Relaxed surfaces of ZrNbGa4 (C2/m)

Miller indices refer to the conventional cell with roughly a = 7.8 Å, b = 8.1 Å, c = 6.6 Å, beta = 107.2°. A slab's termination, or an adsorbate's site, needn't be the most stable one. Unless it was free, the lattice is the bulk crystal's, which may come from another functional.

A (11-1) slab (16 Ga, 4 Nb and 4 Zr atoms), relaxed in RPBE:
24
Lattice="5.6835 0 0 -1.498 7.8033 0 0 0 22.4741" pbc="T T F"
Ga 2.849 1.842 7.409
Ga 0.085 6.907 7.373
Ga 2.822 6.941 7.377
Ga 4.33 4.182 7.544
Zr 0.057 1.597 7.855
Nb 1.524 4.48 7.929
Zr 4.251 6.088 9.884
Ga 1.542 0.713 10
Ga -0.072 3.456 10.029
Ga 4.274 0.758 10.059
Nb 2.791 3.194 10.153
Ga 1.376 5.909 10.161
Ga 2.722 4.99 12.313
Nb 1.307 7.704 12.322
Ga 1.322 2.337 12.415
Ga 4.171 7.443 12.445
Ga 4.055 2.382 12.474
Zr -0.152 4.811 12.59
Nb 2.575 6.418 14.545
Zr -0.143 1.499 14.619
Ga -0.232 6.716 14.93
Ga 2.747 1.253 15.065
Ga 1.277 3.957 15.097
Ga 4.013 3.992 15.101

A (11-1) slab with CO added as an adsorbate (1 C, 16 Ga, 4 Nb, 1 O and 4 Zr atoms), relaxed in RPBE with the first 12 atoms held:
26
Lattice="5.6835 0 0 -1.498 7.8033 0 0 0 22.4741" pbc="T T F"
Ga 0.085 6.907 6.123
Ga 2.822 6.941 6.127
Ga 2.849 1.842 6.159
Ga 4.33 4.182 6.294
Zr 0.057 1.597 6.605
Nb 1.524 4.48 6.679
Zr 4.251 6.088 8.634
Ga 1.542 0.713 8.75
Ga 4.274 0.758 8.809
Ga -0.072 3.456 8.779
Nb 2.791 3.194 8.903
Ga 1.376 5.909 8.911
Nb 1.327 7.725 10.998
Ga 2.732 5.015 11.068
Ga 1.328 2.321 11.202
Ga 4.077 2.389 11.237
Ga 4.189 7.455 11.222
Zr -0.131 4.808 11.344
Nb 2.683 6.452 13.438
Zr -0.215 1.5 13.527
Ga -0.117 6.692 13.578
Ga 2.633 1.318 13.669
Ga 3.988 3.986 13.931
Ga 1.235 3.998 13.959
C 3.208 7.584 15.07
O 5.115 0.632 15.835
